Relaxed point defects in InAl3P4 (P-43m)

Each is one defect in a periodic cell, named by the atoms that it adds and removes. Nearby atoms may have rearranged, and its site needn't be the most stable one. Unless it was free, the lattice is the bulk crystal's, which may come from another functional.

P in place of one In atom (Al18In5P25, charge +2), relaxed in r2SCAN:
48
Lattice="-5.5804 -5.5804 5.5804 -5.5804 5.5804 5.5804 -5.5804 0 -11.1607" pbc="T T T"
Al -8.353 0.091 -8.373
P -7.065 1.501 -6.992
Al -8.378 -2.798 -5.654
In -5.602 -0.009 -5.543
Al -8.387 2.829 -5.504
P -9.852 -4.263 -4.283
P -7.081 -1.505 -4.132
P -12.644 -1.43 -4.091
P -9.702 1.443 -4.122
Al -11.22 -2.805 -2.799
Al -2.784 -0.054 -2.774
Al -8.367 -0.023 -2.785
Al -11.091 2.835 -2.822
Al -5.57 2.766 -2.772
P -7.058 -4.143 -1.5
P -9.695 -1.52 -1.497
P -4.159 -1.446 -1.457
P -12.587 1.505 -1.511
P -7.043 1.436 -1.447
P -9.709 4.146 -1.442
P -15.428 -1.283 -1.305
In -11.133 -0.005 -0.057
Al -8.369 -2.833 -0.002
In -5.602 -0.006 0.046
Al -8.368 2.782 -0.002
P -1.306 -1.278 1.295
P -12.578 -1.443 1.449
P -9.696 1.436 1.441
P -7.027 4.149 1.436
P -9.683 -4.144 1.493
P -7.041 -1.517 1.49
P -4.152 1.504 1.506
Al -5.521 -2.805 2.793
Al -13.955 -0.055 2.768
Al -8.372 -0.023 2.78
Al -11.169 2.765 2.765
Al -5.648 2.834 2.816
P -9.657 -1.507 4.127
P -4.093 -1.432 4.082
P -7.037 1.443 4.117
P -6.888 -4.265 4.28
In -11.136 -0.008 5.532
Al -8.352 2.829 5.499
P -5.579 -5.563 5.578
Al -8.361 -2.799 5.649
In -5.578 0.005 5.575
P -9.675 1.5 6.987
Al -8.385 0.09 8.367
